Relaxed structures: Zn0.875Cd0.125Te/Al0.8125Ga0.1875P0.25Sb0.75 on Al0.125Ga0.875Sb(110)

Each layer is strained to the substrate's lattice, and an alloy is one quasirandom cell.

Bulk Zn0.875Cd0.125Te, strained in its (110) plane (2 Cd, 16 Te and 14 Zn atoms), relaxed in r2SCAN+rVV10:
32
Lattice="8.6493 0 0 0 12.232 0 0 0 8.7115" pbc="T T T"
Zn 0.023 0.031 1.104
Zn 4.299 0.027 1.109
Te 2.149 4.585 1.101
Te 6.498 4.613 1.089
Zn 0.015 6.096 1.108
Zn 4.307 6.095 1.11
Te 2.161 10.698 1.089
Te 6.484 10.793 1.188
Te 4.32 1.642 3.173
Zn 6.513 3.096 3.25
Zn 2.15 9.148 3.245
Zn 6.498 9.143 3.24
Te 0.015 1.555 3.266
Zn 2.145 3.088 3.251
Te 0 7.615 3.254
Te 4.323 7.637 3.265
Te 6.585 10.701 5.342
Zn 0.028 0.035 5.429
Cd 4.298 0.034 5.437
Te 2.162 4.554 5.434
Te 6.488 4.583 5.444
Zn 0.016 6.084 5.419
Zn 4.308 6.088 5.421
Te 2.067 10.606 5.448
Te 0.001 1.528 7.622
Zn 2.141 3.084 7.641
Zn 6.509 3.09 7.64
Te 0.092 7.527 7.627
Te 4.229 7.548 7.621
Zn 2.148 9.149 7.646
Cd 6.496 9.158 7.647
Te 4.324 1.617 7.725

Bulk Al0.8125Ga0.1875P0.25Sb0.75, strained in its (110) plane (13 Al, 3 Ga, 4 P and 12 Sb atoms), relaxed in r2SCAN+rVV10:
32
Lattice="8.6493 0 0 0 12.232 0 0 0 8.3541" pbc="T T T"
Sb 2.131 4.549 1.133
Sb 6.519 4.562 1.123
Al 4.296 6.093 1.067
Sb 2.137 10.756 1.09
Sb 6.509 10.76 1.125
Al 0.007 0.11 1.207
Al 4.314 0.076 1.225
Al 0.034 6.232 1.223
Al 2.159 2.787 3.141
Al 6.655 9.042 3.147
P 0.028 1.489 3.172
P 4.291 1.484 3.172
Al 6.486 2.777 3.165
P 0.044 7.7 3.16
Sb 4.306 7.707 3.153
Ga 2.047 9.184 3.237
Sb 2.132 4.549 5.144
Sb 6.524 4.569 5.144
Al 0.015 6.204 5.052
P 2.13 10.747 5.122
Sb 6.503 10.769 5.148
Al 0.147 12.203 5.067
Al 4.163 12.177 5.051
Al 4.318 6.059 5.195
Ga 2.145 9.355 7.15
Sb 0.031 1.492 7.282
Sb 4.283 1.504 7.287
Al 6.509 3.039 7.29
Ga 2.13 3.081 7.315
Sb 0.028 7.705 7.29
Sb 4.284 7.71 7.282
Al 6.487 9.24 7.304

A superlattice of the two layers (26 Al, 4 Cd, 6 Ga, 8 P, 24 Sb, 32 Te and 28 Zn atoms), relaxed in r2SCAN:
128
Lattice="8.6493 0 0 0 12.232 0 0 0 34.1311" pbc="T T T"
Zn 4.301 0.006 0.986
Zn 0.031 6.173 0.969
Te 2.158 4.597 1.122
Te 6.491 4.611 1.089
Zn 4.293 6.185 1.052
Te 2.165 10.656 1.078
Te 6.482 10.683 1.147
Zn 0.022 12.222 1.071
Te 4.332 1.577 3.113
Zn 2.151 3.026 3.241
Zn 6.518 3.047 3.249
Te 0.003 7.53 3.247
Zn 2.152 9.065 3.222
Zn 6.501 9.056 3.228
Te 0.012 1.491 3.263
Te 4.326 7.568 3.311
Te 6.588 10.652 5.304
Te 2.165 4.482 5.433
Te 6.491 4.522 5.447
Zn 0.025 6.022 5.426
Zn 4.306 6.019 5.444
Te 2.069 10.553 5.418
Zn 0.031 12.218 5.429
Cd 4.298 12.224 5.406
Te 0.006 1.468 7.628
Zn 2.148 3.018 7.637
Zn 6.513 3.029 7.637
Te 0.097 7.476 7.629
Te 4.232 7.496 7.626
Zn 2.154 9.104 7.631
Cd 6.498 9.111 7.614
Te 4.331 1.551 7.721
Te 2.152 4.52 9.805
Te 6.503 4.552 9.795
Zn 0.021 6.044 9.827
Zn 4.307 6.034 9.814
Te 2.164 10.643 9.796
Zn 0.027 12.208 9.818
Zn 4.301 12.207 9.83
Te 6.488 10.738 9.874
Te 4.327 1.567 11.925
Zn 6.498 9.089 11.92
Te 0.023 1.486 11.992
Zn 2.153 3.023 11.953
Zn 6.521 3.031 11.952
Te 0.004 7.562 11.986
Te 4.324 7.587 11.956
Zn 2.154 9.102 11.96
Te 6.58 10.624 14.031
Te 2.165 4.507 14.114
Te 6.488 4.532 14.125
Zn 4.31 6.033 14.095
Zn 0.028 12.175 14.144
Zn 0.017 6.028 14.16
Te 2.076 10.53 14.179
Cd 4.303 12.208 14.224
Te 8.648 1.504 16.312
Te 4.237 7.507 16.296
Zn 2.114 3.12 16.363
Zn 6.538 3.143 16.378
Te 0.083 7.484 16.416
Cd 6.496 9.202 16.418
Te 4.329 1.615 16.516
Zn 2.146 9.168 16.456
Sb 2.109 4.537 18.524
Sb 6.535 4.57 18.545
Al 4.296 6.025 18.526
Sb 2.135 10.787 18.515
Sb 6.512 10.873 18.586
Al 4.302 0.106 18.747
Al 0.021 0.157 18.653
Al 0.028 6.184 18.761
Sb 4.303 7.773 20.517
P 0.037 1.548 20.599
P 4.28 1.546 20.642
Al 2.158 2.849 20.579
Al 6.486 2.825 20.596
P 0.039 7.772 20.59
Al 6.652 9.121 20.573
Ga 2.041 9.266 20.683
Al 0.144 0.019 22.494
Al 0.008 6.269 22.48
Al 4.16 12.227 22.503
Sb 2.131 4.621 22.572
Sb 6.52 4.627 22.569
Al 4.319 6.131 22.583
P 2.128 10.8 22.578
Sb 6.497 10.815 22.599
Ga 2.142 9.402 24.588
Sb 0.028 1.554 24.701
Sb 4.282 1.567 24.714
Ga 2.129 3.145 24.744
Al 6.506 3.1 24.719
Sb 0.021 7.761 24.715
Sb 4.284 7.76 24.696
Al 6.482 9.293 24.753
Al 4.293 6.15 26.845
Sb 2.127 4.609 26.922
Sb 6.514 4.618 26.912
Sb 2.135 10.812 26.871
Sb 6.504 10.815 26.925
Al 4.311 0.133 26.99
Al 0.002 0.167 26.98
Al 0.027 6.284 26.988
P 4.288 1.547 28.919
P 0.025 1.551 28.938
Al 2.157 2.847 28.932
Sb 4.303 7.75 28.947
P 0.034 7.751 28.914
Al 6.649 9.097 28.949
Al 6.481 2.837 28.955
Ga 2.038 9.231 29.009
Al 0.144 0.047 30.836
Al 4.159 0.006 30.776
Al 0.007 6.261 30.8
P 2.125 10.816 30.881
Sb 6.5 10.839 30.946
Sb 2.124 4.602 30.956
Sb 6.526 4.613 30.958
Al 4.318 6.108 31.003
Ga 2.152 9.327 32.826
Sb 4.289 1.508 33.003
Sb 0.023 7.746 33.011
Al 6.481 9.24 33.049
Sb 0.025 1.491 33.091
Ga 2.14 3.043 33.073
Al 6.498 3.018 33.064
Sb 4.287 7.745 33.097
